Relaxed structures: I4/mmm WSi2(001) on Fm-3m NdTe(100)

2 cells of WSi2(001) on 1 of NdTe(100), with [1-10] along [011]; the film is strained by −1.1% and −1.1% in the plane and +0.6% along its normal. The learned potential PET-MAD placed the film on the substrate, for up to three pairs of terminations. DFT then relaxed up to 6 Å on each side of the interface, with the rest of the substrate held and the rest of the film rigid, and the same atoms of each slab alone.

The strained slab of I4/mmm WSi2(001) alone (12 Si and 6 W atoms), relaxed in r2SCAN+rVV10:
18
Lattice="4.4823 0 0 0 4.4823 0 0 0 24" pbc="T T F"
Si 2.256 0.004 6.846
Si 0.015 2.245 6.846
W 0.015 0.004 8.117
W 2.256 2.245 8.117
Si 2.256 0.004 9.379
Si 0.015 2.245 9.379
Si 0.013 0.005 10.681
Si 2.255 2.246 10.681
W 2.255 0.005 11.999
W 0.013 2.247 11.999
Si 0.014 0.004 13.299
Si 2.255 2.245 13.299
Si 2.258 0.004 14.611
Si 0.017 2.245 14.611
W 0.015 0.005 15.86
W 2.257 2.246 15.86
Si 2.26 0.005 17.166
Si 0.019 2.246 17.166
